Relaxed crystal structures

In2TeS4 (I-4), relaxed in r2SCAN+rVV10:
{"group": "I-4", "cell": {"a": 6.793, "c": 7.973}, "sites": [["Te", "2a", 0, 0, 0], ["In", "2b", 0, 0, 0.5], ["In", "2c", 0, 0.5, 0.25], ["S", "8g", 0.2476, 0.274, 0.1251]]}

Bi2TeS2 (R-3m), relaxed in r2SCAN+rVV10:
{"group": "R-3m", "cell": {"a": 4.156, "c": 29.013}, "sites": [["Te", "3a", 0, 0, 0], ["Bi", "6c", 0, 0, 0.4077], ["S", "6c", 0, 0, 0.2127]]}

Cu2ZnGeTeS3 (P1), relaxed in r2SCAN+rVV10:
{"group": "P1", "cell": {"a": 5.457, "b": 5.464, "c": 6.629, "alpha": 65.86, "beta": 65.87, "gamma": 89.36}, "sites": [["Cu", "1a", 0.99, 0.99, 0.98], ["Cu", "1a", 0.7032, 0.2623, 0.5324], ["Zn", "1a", 0.2615, 0.7157, 0.5237], ["Ge", "1a", 0.5148, 0.5141, 0.9998], ["Te", "1a", 0.1048, 0.1215, 0.2632], ["S", "1a", 0.6343, 0.6266, 0.2443], ["S", "1a", 0.3813, 0.8698, 0.7581], ["S", "1a", 0.8632, 0.3763, 0.7567]]}
